Relaxed structures from a DFT study of one Ru atom on free-standing monolayer GaSe with one Se vacancy in the upper face

They can include metastable forms and reference structures, such as a clean host or a free molecule. Learned potentials proposed many of the starting structures, and made any amorphous part.

A slab (Ga32RuSe31), relaxed in r2SCAN+rVV10:
64
Lattice="15.0029 0 0 -7.5014 12.9929 0 0 0 19" pbc="T T F"
Se -1.893 3.306 7.027
Se -5.586 9.703 7.026
Se 7.489 12.987 6.972
Se -0.001 6.501 7.122
Se 11.242 6.492 7.12
Se -1.873 9.743 7.122
Se 1.867 9.741 7.141
Se 5.586 9.709 7.059
Se 3.699 12.979 7.059
Se 3.688 0.002 7.205
Se 7.463 0.002 7.188
Se 1.844 3.195 7.205
Se 5.582 3.225 7.168
Se 9.339 3.235 7.152
Se 3.732 6.465 7.188
Se 7.469 6.473 7.152
Ga 13.117 1.104 8.09
Ga 7.514 10.81 8.089
Ga 5.571 1.069 8.346
Ga 9.377 1.064 8.296
Ga -0.032 4.336 8.281
Ga 3.711 4.293 8.347
Ga 7.458 4.307 8.315
Ga 11.242 4.321 8.259
Ga -1.879 7.578 8.278
Ga 1.856 7.578 8.307
Ga 5.608 7.591 8.296
Ga 9.362 7.578 8.258
Ga -3.764 10.8 8.281
Ga -0.012 10.813 8.307
Ga 3.756 10.832 8.26
Ga 1.761 1.018 8.405
Ga 13.229 1.141 10.502
Ga 7.602 10.889 10.501
Ga 9.396 1.088 10.739
Ga -0.027 4.336 10.716
Ga 7.448 4.302 10.747
Ga 11.239 4.326 10.691
Ga -1.873 7.582 10.713
Ga 1.866 7.585 10.736
Ga 5.639 7.596 10.739
Ga 9.365 7.572 10.69
Ga -3.76 10.803 10.715
Ga -0.001 10.819 10.736
Ga 3.777 10.844 10.697
Ga 5.533 1.063 10.776
Ga 3.686 4.263 10.776
Ga 1.417 0.819 10.861
Se 13.104 3.223 11.833
Se 11.241 6.491 11.849
Se 9.342 9.739 11.832
Se 11.413 0 11.863
Se 1.766 3.141 11.863
Se 5.583 3.225 11.942
Se 9.368 3.249 11.879
Se -0.009 6.497 11.888
Se 3.745 6.498 11.885
Se 7.497 6.491 11.879
Se -1.88 9.738 11.888
Se 1.903 9.762 11.875
Se 5.706 9.888 11.863
Se -3.9 12.954 11.864
Se -0.003 12.989 11.885
Ru 6.857 12.622 12.028

A slab (Ga32RuSe31), relaxed in r2SCAN+rVV10:
64
Lattice="15.0029 0 0 -7.5014 12.9929 0 0 0 19" pbc="T T F"
Se -7.305 12.88 6.82
Ru 13.045 1.129 6.877
Se -1.882 3.582 6.926
Se 3.457 12.831 6.925
Se 3.756 0.009 7.332
Se 9.386 3.242 7.331
Se 1.843 3.261 7.324
Se 5.618 3.253 7.302
Se 0.003 6.544 7.313
Se 3.74 6.502 7.305
Se 7.492 6.499 7.302
Se 1.835 9.717 7.313
Se 9.372 9.734 7.33
Se -1.897 9.757 7.267
Se 5.598 9.764 7.323
Se 7.443 0.013 7.353
Se 11.211 6.539 7.352
Ga 1.745 1.02 8.31
Ga 7.49 10.97 8.306
Ga 9.43 1.028 8.4
Ga -0.093 4.342 8.396
Ga 11.326 4.31 8.4
Ga 3.695 10.902 8.395
Ga 5.595 1.11 8.495
Ga 3.745 4.334 8.458
Ga 7.497 4.332 8.461
Ga -1.885 7.617 8.458
Ga 1.871 7.581 8.479
Ga 5.619 7.581 8.458
Ga 9.337 7.591 8.494
Ga -3.745 10.823 8.46
Ga -0.037 10.816 8.458
Ga 13.195 1.046 9.084
Ga 1.661 0.991 10.803
Ga 7.476 11.046 10.798
Ga 5.59 1.111 10.913
Ga 9.504 1.051 10.862
Ga 11.343 4.236 10.862
Ga -0.068 4.301 10.855
Ga 3.756 4.319 10.888
Ga 7.501 4.33 10.894
Ga -1.88 7.606 10.888
Ga 1.876 7.579 10.895
Ga 5.638 7.578 10.888
Ga 9.335 7.593 10.912
Ga -3.758 10.831 10.887
Ga -0.025 10.818 10.888
Ga 3.744 10.901 10.854
Ga 13.615 0.806 11.433
Se 3.614 0.021 11.998
Se 7.527 0.015 11.998
Se 1.819 3.171 11.951
Se 9.411 3.228 11.991
Se -0.01 6.479 12.019
Se 11.252 6.466 11.998
Se 1.887 9.763 12.019
Se 5.665 9.83 11.951
Se 9.291 9.849 11.998
Se 5.621 3.26 12.085
Se 3.747 6.498 12.061
Se 7.489 6.493 12.085
Se -1.899 9.758 12.084
Se -1.808 3.194 12.179
Se 3.835 12.962 12.177

A slab (Ga32RuSe31, net moment 2 μB), relaxed in r2SCAN+rVV10:
64
Lattice="15.0029 0 0 -7.5014 12.9929 0 0 0 19" pbc="T T F"
Ru 5.621 11.825 6.379
Se -0.016 0.066 7.647
Se 1.887 3.287 7.706
Se -3.688 12.961 7.692
Se 5.64 3.263 7.768
Se 9.379 3.267 7.773
Se 13.103 3.253 7.777
Se -0.005 6.488 7.783
Se 3.753 6.518 7.803
Se 7.509 6.527 7.79
Se 11.225 6.519 7.83
Se -1.875 9.728 7.787
Se 1.878 9.73 7.81
Se 9.342 9.8 7.842
Se 0.017 12.97 7.777
Se 3.794 12.929 7.856
Se 5.627 9.831 7.983
Ga 1.991 1.121 8.864
Ga 5.632 1.083 8.905
Ga 9.34 1.119 8.933
Ga 0.002 4.315 8.923
Ga 3.746 4.327 8.925
Ga 7.503 4.352 8.94
Ga 13.182 1.113 9.006
Ga 11.255 4.34 8.965
Ga 5.636 7.521 9.001
Ga -1.87 7.572 8.965
Ga 1.853 7.564 8.973
Ga 9.361 7.628 8.995
Ga -3.729 10.84 8.96
Ga -0.009 10.802 8.961
Ga 3.654 10.8 9.121
Ga 7.572 10.993 9.086
Ga 1.766 0.785 11.319
Ga 5.621 1.083 11.337
Ga 9.398 1.075 11.377
Ga -0.008 4.222 11.353
Ga 3.717 4.268 11.359
Ga 11.278 4.276 11.399
Ga 7.502 4.371 11.374
Ga -1.874 7.539 11.395
Ga 1.842 7.532 11.408
Ga 5.636 7.675 11.439
Ga 9.332 7.697 11.428
Ga -3.754 10.822 11.399
Ga -0.014 10.784 11.398
Ga 13.283 0.753 11.456
Ga 3.693 10.784 11.544
Ga 7.502 11.625 11.462
Se 1.84 3.054 12.436
Se 3.781 -0.001 12.521
Se 13.167 3.072 12.494
Se 5.631 3.246 12.5
Se 9.363 3.244 12.524
Se -0.017 6.391 12.531
Se 3.743 6.463 12.515
Se 11.23 6.491 12.525
Se -1.889 9.707 12.548
Se -5.72 9.927 12.502
Se 5.699 9.871 12.518
Se -0.003 12.984 12.491
Se 7.493 6.529 12.56
Se 1.802 9.671 12.621
Se 3.71 12.984 12.599

A slab (Ga32RuSe31), relaxed in r2SCAN+rVV10:
64
Lattice="15.0029 0 0 -7.5014 12.9929 0 0 0 19" pbc="T T F"
Se -0.003 0.021 6.87
Se 5.619 3.254 7.049
Se 9.381 3.254 7.049
Se 7.499 6.507 7.017
Se -5.609 9.746 7.008
Se -1.866 9.728 7.031
Se 1.861 9.728 7.031
Se 5.604 9.746 7.008
Se -3.738 12.988 7.014
Se 3.734 12.988 7.014
Se 7.499 0.001 7.052
Se -1.86 3.239 7.081
Se 1.857 3.239 7.079
Se -0.002 6.481 7.061
Se 3.744 6.49 7.075
Se 11.254 6.49 7.075
Ga 7.499 10.893 8.052
Ga 1.85 1.024 8.169
Ga 13.148 1.024 8.17
Ga 5.617 1.082 8.201
Ga 9.381 1.082 8.201
Ga 3.736 4.314 8.209
Ga 7.499 4.349 8.191
Ga 11.264 4.314 8.21
Ga -1.866 7.579 8.22
Ga 1.862 7.579 8.22
Ga 5.636 7.593 8.19
Ga 9.362 7.593 8.19
Ga -3.732 10.828 8.179
Ga -0.002 10.821 8.201
Ga 3.727 10.828 8.179
Ga -0.001 4.336 8.254
Ga 7.5 10.951 10.515
Ga 1.59 0.916 10.604
Ga 13.405 0.919 10.606
Ga 5.586 1.088 10.631
Ga 9.412 1.088 10.631
Ga 3.776 4.33 10.64
Ga 11.223 4.33 10.64
Ga 7.499 4.352 10.618
Ga 5.654 7.629 10.619
Ga 9.345 7.629 10.619
Ga -3.739 10.85 10.608
Ga -0.002 10.826 10.635
Ga 3.734 10.849 10.608
Ga 0 4.29 10.702
Ga -1.867 7.575 10.652
Ga 1.862 7.575 10.652
Se 3.656 0.011 11.733
Se 11.342 0.01 11.734
Se -5.683 9.846 11.734
Se 5.678 9.846 11.734
Se 7.499 0.008 11.769
Se 5.656 3.257 11.786
Se 9.342 3.257 11.786
Se -0.002 6.475 11.826
Se 3.781 6.531 11.775
Se 7.499 6.524 11.788
Se 11.217 6.531 11.776
Se -1.886 9.75 11.793
Se 1.881 9.75 11.793
Ru -0.001 2.195 11.983
Se 2.132 3.296 12.129
Se 12.866 3.292 12.13

A slab (Ga32RuSe31, net moment 2 μB), relaxed in r2SCAN+rVV10:
64
Lattice="15.0029 0 0 -7.5014 12.9929 0 0 0 19" pbc="T T F"
Se 7.478 12.866 6.933
Se -1.873 3.326 7.113
Se 1.831 3.329 7.077
Se -0.025 6.662 7.133
Se 9.37 3.222 7.235
Se -3.768 6.539 7.212
Se 3.709 6.49 7.227
Se 7.495 6.471 7.229
Se 5.558 9.693 7.201
Se 9.375 9.732 7.196
Se -1.918 9.861 7.248
Se 7.516 0.043 7.317
Se 5.615 3.243 7.261
Se 1.877 9.846 7.254
Se 3.59 0.13 7.52
Se 11.43 0.085 7.544
Ga -0.015 4.459 8.24
Ga 1.449 1.233 8.339
Ga 3.685 4.305 8.345
Ga 11.264 4.346 8.318
Ga -1.902 7.662 8.35
Ga 7.458 10.806 8.302
Ga 13.488 1.223 8.444
Ga 7.51 4.317 8.404
Ga 5.606 7.544 8.371
Ga 9.354 7.593 8.381
Ga 1.854 7.651 8.355
Ga -3.829 10.855 8.417
Ga -0.015 10.867 8.439
Ga 5.618 1.116 8.467
Ga 9.424 1.11 8.487
Ga 3.78 10.811 8.48
Ru -0.039 1.981 10.308
Ga 11.296 4.299 10.74
Ga -0.06 4.57 10.701
Ga 3.683 4.279 10.78
Ga 7.536 4.295 10.841
Ga 5.597 7.473 10.796
Ga -1.917 7.638 10.788
Ga 1.853 7.628 10.793
Ga 9.331 7.592 10.816
Ga -3.822 10.764 10.832
Ga 7.306 10.786 10.774
Ga 5.719 1.124 10.887
Ga 9.507 1.079 10.91
Ga 3.739 10.747 10.904
Ga -0.022 10.847 10.875
Ga 1.929 0.979 10.982
Ga 13.882 0.079 11.148
Se -1.776 3.215 11.762
Se 3.685 6.438 11.934
Se 11.243 6.494 11.922
Se 1.757 3.3 11.985
Se 5.598 3.28 12.005
Se 9.446 3.261 12.012
Se 7.495 6.457 11.984
Se -0.029 6.601 11.976
Se 5.578 9.569 12.015
Se 1.83 9.735 12.043
Se -1.932 9.766 12.016
Se 9.241 9.803 11.968
Se 3.964 12.932 11.958
Se -3.747 12.953 12.023
Se 7.561 0.008 12.067

A slab (Ga32RuSe31, net moment 2 μB), relaxed in r2SCAN+rVV10:
64
Lattice="15.0029 0 0 -7.5014 12.9929 0 0 0 19" pbc="T T F"
Se -1.87 3.261 6.839
Se 7.464 12.991 6.974
Se 3.706 12.951 7.112
Se 3.725 0.003 7.184
Se 7.482 -0.001 7.2
Se 1.897 3.266 7.156
Se 5.629 3.253 7.184
Se 9.358 3.251 7.169
Se 0.007 6.503 7.172
Se 3.753 6.5 7.195
Se 7.492 6.501 7.179
Se 11.23 6.495 7.229
Se -1.885 9.729 7.174
Se 1.854 9.727 7.166
Se 5.611 9.737 7.152
Se 9.369 9.753 7.168
Ga 13.105 1.11 8.131
Ga 1.768 1.067 8.239
Ga -0.036 4.305 8.236
Ga 11.322 4.258 8.223
Ga 5.602 1.088 8.344
Ga 9.39 1.081 8.323
Ga 3.758 4.333 8.345
Ga 7.499 4.341 8.345
Ga -1.868 7.566 8.35
Ga 1.872 7.577 8.347
Ga 5.628 7.593 8.341
Ga 9.345 7.603 8.348
Ga -3.753 10.822 8.331
Ga -0.014 10.814 8.337
Ga 3.732 10.809 8.315
Ga 7.477 10.892 8.255
Ru -1.823 3.18 9.504
Ga 1.636 0.977 10.688
Ga 13.472 0.972 10.746
Ga 9.462 1.088 10.749
Ga 3.752 10.834 10.743
Ga 7.466 11.158 10.695
Ga 5.594 1.091 10.774
Ga 11.358 4.24 10.833
Ga 3.749 4.309 10.774
Ga 7.51 4.345 10.775
Ga -1.869 7.574 10.774
Ga 1.875 7.581 10.777
Ga 5.65 7.628 10.772
Ga 9.328 7.645 10.774
Ga -3.764 10.839 10.758
Ga -0.007 10.823 10.769
Ga -0.048 4.293 10.868
Se 11.398 0.004 11.846
Se 3.63 0.023 11.869
Se 7.523 0.011 11.893
Se 1.849 3.149 11.888
Se 9.394 3.247 11.915
Se 5.632 3.252 11.94
Se 0.005 6.491 11.948
Se 3.759 6.505 11.921
Se 7.495 6.516 11.944
Se 11.229 6.498 11.874
Se -1.894 9.749 11.93
Se 1.882 9.754 11.924
Se 5.688 9.855 11.871
Se 9.284 9.881 11.87
Se 13.192 3.078 12.161

A slab (Ga32RuSe31, net moment 2 μB), relaxed in r2SCAN+rVV10:
64
Lattice="15.0029 0 0 -7.5014 12.9929 0 0 0 19" pbc="T T F"
Se 15.001 0 6.923
Se 3.792 -0.001 7.259
Se 7.499 0.007 7.332
Se -1.897 3.285 7.259
Se 1.894 3.287 7.259
Se 5.63 3.252 7.319
Se 9.369 3.252 7.321
Se -0.002 6.49 7.318
Se 3.755 6.494 7.332
Se 7.5 6.49 7.319
Se 11.245 6.494 7.332
Se -5.606 9.709 7.258
Se -1.883 9.748 7.318
Se 1.879 9.748 7.318
Se 5.601 9.709 7.258
Se 3.706 12.991 7.257
Ga 1.836 1.062 8.262
Ga 13.162 1.06 8.263
Ga 7.499 10.871 8.262
Ga 5.621 1.09 8.477
Ga 9.379 1.089 8.477
Ga -0.002 4.303 8.46
Ga 3.752 4.325 8.478
Ga 7.499 4.332 8.484
Ga 11.248 4.325 8.478
Ga -1.873 7.582 8.473
Ga 1.869 7.582 8.472
Ga 5.631 7.579 8.477
Ga 9.368 7.58 8.478
Ga -3.777 10.841 8.459
Ga -0.002 10.823 8.472
Ga 3.772 10.842 8.459
Ru -0.001 0 9.565
Ga 1.697 0.982 10.917
Ga 13.303 0.983 10.916
Ga 5.6 1.092 10.91
Ga 9.4 1.091 10.91
Ga -0.002 4.291 10.893
Ga 3.745 4.306 10.91
Ga 7.499 4.332 10.915
Ga 11.256 4.306 10.91
Ga -1.874 7.582 10.9
Ga 1.869 7.582 10.9
Ga 5.644 7.597 10.91
Ga 9.355 7.597 10.91
Ga -3.788 10.849 10.892
Ga -0.002 10.823 10.9
Ga 3.785 10.849 10.892
Ga 7.5 11.031 10.916
Se 3.688 0.018 12.047
Se 7.5 0.004 12.047
Se 11.312 0.018 12.047
Se 1.858 3.188 12.047
Se 13.142 3.188 12.048
Se -0.002 6.476 12.044
Se 3.752 6.495 12.047
Se 11.247 6.495 12.047
Se -1.896 9.756 12.044
Se 1.892 9.756 12.044
Se 5.669 9.789 12.046
Se 9.33 9.789 12.048
Se 5.624 3.249 12.077
Se 9.375 3.249 12.076
Se 7.499 6.497 12.077

A slab (Ga32RuSe31, net moment 2 μB), relaxed in r2SCAN+rVV10:
64
Lattice="15.0029 0 0 -7.5014 12.9929 0 0 0 19" pbc="T T F"
Se 0.07 0.049 6.83
Se -3.509 12.924 6.753
Se 1.914 3.3 6.914
Se 0.028 6.549 6.964
Se -1.801 9.724 7.043
Se -5.6 9.757 7.022
Se 7.675 0.009 7.14
Se 5.686 3.274 7.052
Se -3.74 6.484 7.099
Se 3.787 6.54 7.086
Se 7.517 6.524 7.096
Se 1.936 9.794 7.099
Se 5.609 9.801 7.144
Se 9.407 3.224 7.159
Se 13.163 3.177 7.193
Se 11.536 0.114 7.624
Ga 2.081 1.014 7.823
Ga 5.684 1.065 8.127
Ga 3.752 4.328 8.134
Ga 0.041 4.396 8.112
Ga -3.691 10.858 8.109
Ga -1.836 7.566 8.207
Ga 1.873 7.597 8.205
Ga 9.394 7.626 8.237
Ga 7.553 10.941 8.166
Ga 11.289 4.326 8.275
Ga 7.528 4.365 8.264
Ga 5.654 7.629 8.261
Ga 0.042 10.818 8.25
Ga 9.468 1.117 8.412
Ga 3.76 10.821 8.395
Ga 13.705 1.161 8.605
Ga 2.003 0.789 10.226
Ga -0.067 4.335 10.524
Ga 7.519 11.622 10.525
Ga 5.552 1.078 10.564
Ga 3.696 4.282 10.564
Ga -1.89 7.54 10.643
Ga 1.79 7.498 10.641
Ga -3.759 10.834 10.556
Ga 11.212 4.314 10.696
Ga 7.462 4.402 10.7
Ga 5.629 7.693 10.691
Ga 9.313 7.726 10.666
Ga -0.05 10.783 10.684
Ga 9.199 1.141 10.816
Ru -0.315 1.256 10.841
Ga 3.588 10.638 10.807
Ga 12.734 0.35 11.444
Se 1.681 2.974 11.568
Se -5.745 9.993 11.668
Se -3.792 12.987 11.733
Se 5.553 3.234 11.762
Se 13.149 3.16 11.75
Se -0.048 6.413 11.823
Se 3.709 6.456 11.761
Se 11.201 6.538 11.801
Se -1.948 9.715 11.781
Se 5.707 9.951 11.759
Se -0.176 12.973 11.844
Se 9.313 3.315 11.93
Se 7.473 6.581 11.855
Se 1.722 9.58 11.922
Se 3.206 12.724 12.247

A slab (Ga32RuSe31), relaxed in r2SCAN+rVV10:
64
Lattice="15.0029 0 0 -7.5014 12.9929 0 0 0 19" pbc="T T F"
Se 12.593 3.563 6.619
Se 0.218 0.006 7.205
Ru -0.542 2.479 7.246
Se 1.991 3.052 7.409
Se 11.33 0.013 7.627
Se 5.561 3.239 7.606
Se 9.235 3.222 7.575
Se 0.023 6.401 7.611
Se 3.73 6.477 7.639
Se 7.466 6.511 7.574
Se -3.809 6.612 7.593
Se -1.817 9.68 7.568
Se 1.886 9.72 7.599
Se -5.655 9.804 7.589
Se 5.62 9.772 7.609
Se -3.591 12.883 7.571
Se 0.061 12.96 7.602
Ga 11.233 4.322 8.504
Ga 1.972 0.936 8.629
Ga -1.834 7.537 8.742
Ga 9.306 7.64 8.748
Ga -3.686 10.746 8.738
Ga 7.475 10.967 8.712
Ga 5.689 1.057 8.75
Ga 9.421 1.065 8.75
Ga 13.263 1.105 8.75
Ga -0.038 4.21 8.794
Ga 3.687 4.309 8.786
Ga 7.427 4.355 8.753
Ga 1.841 7.559 8.773
Ga 5.622 7.595 8.763
Ga 0.018 10.793 8.761
Ga 3.735 10.836 8.765
Ga 11.328 4.241 10.986
Ga 1.696 0.872 11.085
Ga 13.357 0.871 11.188
Ga 5.631 1.064 11.178
Ga 9.429 1.061 11.176
Ga 0.036 4.293 11.217
Ga 3.712 4.252 11.221
Ga 7.487 4.351 11.177
Ga -1.839 7.547 11.17
Ga 1.868 7.558 11.204
Ga 5.662 7.622 11.196
Ga 9.328 7.624 11.169
Ga -3.719 10.772 11.165
Ga 0.017 10.792 11.199
Ga 3.758 10.817 11.192
Ga 7.54 11.246 11.167
Se 9.43 3.265 12.234
Se 11.249 6.426 12.197
Se 1.833 3.047 12.316
Se 13.165 3.115 12.261
Se 5.63 3.223 12.349
Se 3.762 6.472 12.328
Se -5.681 9.846 12.284
Se 5.73 9.867 12.276
Se -3.817 12.958 12.269
Se 0.026 12.975 12.34
Se 3.845 12.977 12.346
Se 0.009 6.453 12.381
Se 7.503 6.506 12.37
Se -1.861 9.701 12.359
Se 1.898 9.722 12.37

A slab (Ga32RuSe31), relaxed in r2SCAN+rVV10:
64
Lattice="15.0029 0 0 -7.5014 12.9929 0 0 0 19" pbc="T T F"
Se 0.096 0.082 6.935
Se 1.719 9.683 7.131
Se 5.533 9.742 7.076
Se 3.684 12.951 7.112
Se 3.76 0.006 7.192
Se 1.885 3.332 7.198
Se 5.644 3.265 7.225
Se 9.395 3.265 7.233
Se 3.735 6.534 7.224
Se -2 9.721 7.246
Se -0.046 12.985 7.207
Se -0.089 6.443 7.25
Se 7.5 6.507 7.258
Se 11.22 6.46 7.315
Se 13.141 3.05 7.543
Se 9.182 9.817 7.52
Ga 3.632 10.775 8.237
Ga 1.872 1.131 8.299
Ga 9.369 1.063 8.315
Ga 5.615 7.648 8.343
Ga -0.087 10.808 8.346
Ga 7.156 11.12 8.341
Ga 13.185 0.7 8.444
Ga 5.602 1.093 8.378
Ga 7.517 4.329 8.402
Ga 3.77 4.364 8.367
Ga -1.919 7.57 8.437
Ga 1.801 7.559 8.35
Ga -3.816 10.88 8.416
Ga 0.028 4.312 8.477
Ga 11.251 4.275 8.486
Ga 9.343 7.567 8.466
Ru 5.764 12.034 10.308
Ga 9.425 1.059 10.737
Ga 3.512 10.758 10.699
Ga 5.591 1.114 10.813
Ga 1.813 1.273 10.771
Ga 7.549 4.318 10.838
Ga 3.828 4.408 10.792
Ga 1.821 7.572 10.788
Ga 5.636 7.663 10.778
Ga -0.073 10.833 10.784
Ga -3.732 10.919 10.831
Ga 11.319 4.218 10.908
Ga 0.063 4.381 10.901
Ga 9.388 7.476 10.886
Ga -1.903 7.586 10.872
Ga 7.617 10.832 10.985
Ga 14.372 0.932 11.144
Se 3.826 12.921 11.76
Se 7.498 0.007 11.92
Se 3.767 6.581 11.93
Se 3.631 0.088 11.965
Se -1.716 3.093 11.955
Se 9.398 3.18 12.01
Se 5.655 3.272 11.98
Se 2.003 3.376 12.011
Se -0.014 6.54 12.04
Se 7.459 6.503 12.004
Se 1.768 9.716 11.972
Se -5.59 9.759 12.022
Se -1.923 9.782 12.013
Se 5.52 9.818 11.984
Se 11.275 6.439 12.065

A slab (Ga32RuSe31, net moment 2 μB), relaxed in r2SCAN+rVV10:
64
Lattice="15.0029 0 0 -7.5014 12.9929 0 0 0 19" pbc="T T F"
Se -5.497 9.63 6.963
Se -3.588 12.938 6.964
Se 1.889 3.304 7.094
Se 5.583 9.704 7.092
Se -7.389 12.927 7.127
Se 7.561 0 7.194
Se 5.658 3.248 7.18
Se 11.281 6.443 7.194
Se 0.011 6.491 7.189
Se 3.745 6.499 7.173
Se 7.517 6.468 7.18
Se -1.819 9.711 7.167
Se 1.884 9.736 7.19
Se 9.437 3.213 7.269
Se -1.828 3.218 7.437
Se 3.802 12.965 7.432
Ga 2.065 1.071 8.085
Ga 7.605 10.666 8.086
Ga -3.733 10.816 8.206
Ga 5.651 1.056 8.29
Ga 3.761 4.329 8.305
Ga -1.868 7.557 8.344
Ga 1.871 7.58 8.347
Ga 5.632 7.571 8.305
Ga 9.412 7.57 8.29
Ga 0.022 10.83 8.343
Ru 13.261 1.006 8.394
Ga 7.534 4.312 8.358
Ga 0.078 4.35 8.392
Ga 3.772 10.751 8.39
Ga 9.389 1.063 8.456
Ga 11.272 4.33 8.458
Ga 14.647 0.206 10.154
Ga 1.93 1.192 10.533
Ga 12.306 1.556 10.465
Ga 7.433 10.727 10.533
Ga 5.545 1.082 10.73
Ga 3.723 4.347 10.74
Ga 5.597 7.596 10.739
Ga 9.336 7.649 10.73
Ga -3.81 10.861 10.652
Ga 7.478 4.344 10.787
Ga -0.039 4.35 10.813
Ga -1.901 7.592 10.775
Ga 1.84 7.598 10.782
Ga -0.025 10.842 10.774
Ga 3.714 10.851 10.811
Ga 9.258 1.101 10.887
Ga 11.175 4.425 10.889
Se 3.622 0.011 11.849
Se 9.303 9.85 11.849
Se 1.852 3.213 11.892
Se 5.579 3.248 11.9
Se 3.73 6.508 11.915
Se 7.477 6.537 11.899
Se -1.948 9.786 11.868
Se 5.644 9.782 11.891
Se 7.372 -0.001 11.972
Se 11.167 0.009 12.025
Se 9.306 3.288 12.037
Se 13.076 3.316 12.025
Se -0.029 6.524 11.965
Se -3.815 6.609 11.974
Se 1.836 9.755 11.963

A slab (Ga32RuSe31, net moment 2 μB), relaxed in r2SCAN+rVV10:
64
Lattice="15.0029 0 0 -7.5014 12.9929 0 0 0 19" pbc="T T F"
Se 2.031 3.393 6.739
Se 0.018 0.072 7.023
Se 0.026 6.705 7.119
Se -1.861 9.767 7.1
Se -3.513 12.914 7.061
Se 7.629 0.021 7.218
Se -1.842 3.238 7.173
Se 5.702 3.301 7.173
Se 7.526 6.534 7.195
Se 11.224 6.471 7.239
Se 3.82 6.562 7.168
Se 1.922 9.838 7.182
Se 9.322 9.783 7.22
Se 11.359 0.072 7.341
Se 9.44 3.245 7.303
Se 5.631 9.84 7.299
Ga 2.146 1.112 7.811
Ga 0.085 4.541 7.958
Ga 5.764 1.139 8.312
Ga 3.746 4.349 8.256
Ga -1.943 7.652 8.321
Ga 1.976 7.684 8.315
Ga -3.737 10.762 8.316
Ga 0.001 10.831 8.346
Ga 11.351 4.304 8.444
Ga 7.554 4.385 8.379
Ga 5.676 7.638 8.374
Ga 9.364 7.616 8.394
Ga 7.513 11.003 8.423
Ga 9.453 1.093 8.488
Ga 3.742 10.889 8.476
Ru 0.229 2.254 8.582
Ga 13.183 0.911 8.763
Ga 1.474 1.273 10.533
Ga -0.017 3.779 10.633
Ga 5.561 1.103 10.717
Ga 3.665 4.281 10.728
Ga -1.942 7.549 10.734
Ga 1.825 7.501 10.714
Ga -3.838 10.818 10.734
Ga 7.506 4.364 10.806
Ga 5.63 7.63 10.797
Ga 9.312 7.655 10.831
Ga -0.084 10.781 10.784
Ga 9.356 1.033 10.925
Ga 11.313 4.205 10.885
Ga 3.616 10.789 10.92
Ga 7.332 11.349 10.87
Ga 13.207 0.55 11.184
Se -0.074 6.195 11.546
Se 3.482 0.101 11.585
Se 5.589 3.256 11.873
Se 3.72 6.477 11.867
Se 11.226 6.478 11.928
Se -1.965 9.717 11.924
Se 5.614 9.814 11.934
Se 9.243 9.905 11.897
Se -0.14 12.957 11.937
Se 9.347 3.243 12.001
Se 7.471 6.523 11.988
Se 1.724 9.606 11.964
Se 13.145 2.959 12.051
Se 1.9 3.205 12.066
Se 3.541 12.836 12.261

A slab (Ga32RuSe31, net moment 2 μB), relaxed in r2SCAN+rVV10:
64
Lattice="15.0029 0 0 -7.5014 12.9929 0 0 0 19" pbc="T T F"
Se 7.518 12.742 6.621
Se 13.001 3.399 6.797
Se -5.574 9.658 7.103
Se 5.608 9.677 7.11
Se -1.83 9.751 7.147
Se 7.522 0.022 7.235
Se 5.558 3.227 7.201
Se 9.336 3.258 7.232
Se 3.724 6.475 7.187
Se 7.462 6.452 7.17
Se 11.251 6.477 7.228
Se 1.907 9.793 7.19
Se 0.006 6.494 7.343
Se -3.764 12.936 7.279
Se 11.459 0.132 7.401
Se 1.78 3.224 7.491
Ga 13.639 1.307 8.034
Ga 1.629 0.813 8.101
Ga 7.52 10.789 8.187
Ga -0.318 4.281 8.335
Ga 11.284 4.275 8.325
Ga 9.339 7.541 8.317
Ga 5.61 7.564 8.337
Ga 3.833 10.855 8.315
Ga 5.615 1.089 8.401
Ga 9.426 1.104 8.382
Ga 7.435 4.313 8.367
Ga 3.763 4.362 8.434
Ga -1.907 7.632 8.363
Ga 1.928 7.632 8.382
Ga -3.738 10.714 8.351
Ga 0.018 10.836 8.362
Ru 0.34 2.201 9.664
Ga 9.336 7.538 10.733
Ga 3.877 10.886 10.725
Ga 7.669 10.923 10.689
Ga 1.093 0.229 10.84
Ga 5.508 1.085 10.824
Ga 9.384 1.139 10.799
Ga 7.412 4.314 10.8
Ga 11.272 4.319 10.81
Ga 3.704 4.373 10.845
Ga 5.651 7.624 10.777
Ga -1.902 7.66 10.779
Ga 1.956 7.676 10.802
Ga -3.737 10.759 10.784
Ga 0.03 10.861 10.799
Ga 13.402 1.518 10.905
Ga -0.168 4.331 11.037
Se 11.525 0.149 11.734
Se 1.805 3.135 11.729
Se -3.995 12.96 11.77
Se 9.337 3.291 11.939
Se 7.477 6.483 11.942
Se 11.232 6.518 11.885
Se 0.016 6.588 11.879
Se 9.387 9.659 11.9
Se 1.972 9.861 11.944
Se 5.771 9.857 11.865
Se 7.491 0.031 11.952
Se 5.555 3.236 12.003
Se 3.775 6.566 11.992
Se -1.836 9.782 11.99
Se 12.964 3.449 12.379
